Relaxed surfaces of Al3O3N (R-3m)

Miller indices refer to the conventional cell with roughly a = 5.7 Å, c = 14.1 Å. A slab's termination, or an adsorbate's site, needn't be the most stable one. Unless it was free, the lattice is the bulk crystal's, which may come from another functional.

A (01-12) slab with Al4O6 beyond the crystal's formula (Al40N12O42), relaxed in r2SCAN+rVV10:
94
Lattice="7.9701 0 0 0.0753 7.9698 0 0 0 25.9342" pbc="T T F"
O 5.009 1.016 6.524
O 7.958 2.14 6.93
O 6.164 3.953 6.931
O 3.984 6.086 6.926
O 2.176 7.91 6.926
O 1.927 4.141 7.025
O 0.211 5.873 7.026
Al 6.171 2.166 7.102
Al 0.096 4.043 7.081
Al 2.058 5.986 7.129
Al 3.938 7.849 7.085
Al 1.113 1.102 7.899
Al 5.137 5.09 7.899
N 5.93 1.926 8.916
Al 2.113 4.022 8.881
Al 0.094 6.061 8.883
O 0.003 0.059 9.036
O 4.081 0.095 8.951
N 2.209 2.111 9.01
O 4.083 3.987 9.035
O 0.111 4.056 8.982
N 2.006 5.933 8.992
N 6.155 6.173 9.014
Al 6.02 0.066 9.127
Al 4.072 2.031 9.127
Al 7.015 3.002 9.945
Al 3.059 6.978 9.966
O 2.189 3.997 10.94
O 0.069 6.137 10.939
O 6.124 0.046 10.98
Al 0.099 0.057 10.969
O 1.996 0.122 11.015
O 0.126 1.98 10.998
Al 2.061 2.076 10.956
O 4.054 2.136 10.98
Al 4.084 4.088 10.956
O 6.008 4.098 10.999
O 4.168 5.984 11.017
Al 6.124 6.033 10.969
Al 1.182 5.124 11.995
Al 5.136 1.133 12.077
O 0.124 0.123 12.904
N 1.998 1.981 12.864
O 4.151 4.111 12.88
N 6.032 5.974 12.886
Al 2.084 0.092 12.969
Al 0.113 2.086 12.967
O 0.102 4.048 13.03
Al 6.112 4.08 12.965
Al 4.136 6.071 12.967
N 2.239 6.167 13.049
O 4.045 0.06 13.054
N 6.197 2.19 13.07
Al 3.06 3.039 13.857
Al 7.089 7.017 13.939
O 2.188 0.074 14.935
O 0.099 2.191 14.936
O 6.2 4.049 14.919
O 4.103 6.157 14.917
Al 4.111 0.084 14.979
O 6.007 0.175 14.994
O 4.142 2.036 14.954
Al 6.135 2.095 14.978
Al 0.127 4.114 14.965
O 2.072 4.125 14.954
O 0.232 6.004 14.995
Al 2.148 6.108 14.965
Al 1.181 1.17 15.989
Al 5.212 5.163 15.968
Al 4.124 2.14 16.807
Al 2.176 4.105 16.807
O 4.113 0.185 16.9
N 5.987 2.061 16.924
O 0.223 4.112 16.898
N 2.117 5.968 16.921
N 6.266 6.208 16.942
O 0.115 0.115 16.953
N 2.266 2.245 17.018
O 4.115 4.076 16.984
Al 6.083 0.149 17.053
Al 0.207 6.08 17.051
Al 7.083 3.07 18.035
Al 3.134 7.051 18.035
Al 2.025 2.005 18.832
Al 4.333 4.292 18.849
Al 6.213 6.155 18.805
O 6.269 0.031 18.909
Al 0.13 0.128 18.854
O 0.09 6.268 18.908
O 2.032 0.219 19.004
O 0.238 2.031 19.004
O 6.096 4.231 19.008
O 4.288 6.055 19.008
O 3.187 3.155 19.41

A (01-12) slab with Al4O6 beyond the crystal's formula (Al40N12O42), relaxed in r2SCAN+rVV10:
94
Lattice="5.6623 0 0 0 11.2181 0 0 0 25.9342" pbc="T T F"
O 4.256 8.416 6.43
O 1.494 1.56 6.945
O 1.493 4.056 6.948
O 1.455 7.119 6.917
O 1.454 9.705 6.914
O 4.3 1.597 7.034
O 4.299 4.024 7.039
Al 0.078 2.81 7.144
Al 2.891 2.809 7.08
Al 0.179 8.411 7.073
Al 2.691 8.412 7.075
Al 1.567 0.055 7.893
Al 1.565 5.556 7.906
Al 4.332 1.39 8.871
Al 4.33 4.223 8.878
O 2.949 8.412 8.921
N 5.55 8.41 8.884
O 2.958 2.806 9.005
N 5.603 2.807 9.017
O 0.044 5.654 9.046
N 3.049 5.664 9.019
O 0.046 11.173 9.032
N 3.055 11.162 9.002
Al 4.323 7.008 9.139
Al 4.325 9.814 9.131
Al 1.408 8.409 9.947
Al 1.446 2.809 9.95
Al 2.929 0.023 10.95
O 4.37 1.287 10.945
Al 0.119 0.032 10.951
O 1.511 1.308 11.001
O 1.507 4.304 11.017
O 4.367 4.322 10.954
Al 0.11 5.577 10.975
Al 2.931 5.586 10.977
O 1.482 6.941 11.01
O 4.381 6.953 10.981
O 1.485 9.884 10.993
O 4.383 9.872 10.972
Al 4.453 2.806 11.984
Al 4.44 8.411 12.088
O 0.17 5.612 12.907
N 2.821 5.619 12.893
O 0.186 11.215 12.877
N 2.819 11.208 12.856
Al 1.56 1.405 12.959
N 0.275 2.794 13.042
O 2.926 2.801 13.027
Al 1.548 4.207 12.967
Al 1.536 7.008 12.975
Al 1.548 9.816 12.967
N 0.277 8.424 13.079
O 2.91 8.417 13.058
Al 4.318 0.002 13.846
Al 4.305 5.608 13.95
O 1.614 1.473 14.924
O 1.589 4.109 14.917
O 1.585 7.106 14.933
O 1.611 9.748 14.941
O 4.378 1.461 14.953
Al 0.165 2.828 14.957
Al 2.986 2.837 14.959
O 4.391 4.092 14.98
O 4.388 7.127 14.989
Al 0.167 8.39 14.985
Al 2.977 8.381 14.983
O 4.375 9.76 14.962
Al 1.688 0.005 15.987
Al 1.65 5.605 15.984
Al 4.435 1.405 16.795
Al 4.433 9.818 16.803
N 0.047 2.749 16.915
O 3.052 2.76 16.888
O 0.138 5.607 16.929
N 3.156 5.606 16.918
N 0.041 8.469 16.932
O 3.05 8.458 16.902
O 0.147 0.002 17.014
N 3.208 0.004 17.05
Al 4.428 4.19 17.056
Al 4.426 7.024 17.063
Al 1.531 2.858 18.028
Al 1.529 8.358 18.041
Al 3.018 5.604 18.79
Al 0.405 0.001 18.859
Al 2.917 0.002 18.861
O 4.459 4.389 18.895
Al 0.205 5.604 18.854
O 4.458 6.817 18.901
O 1.641 1.295 19.017
O 1.603 4.357 18.986
O 1.602 6.853 18.989
O 1.642 9.926 19.02
O 4.502 11.216 19.504
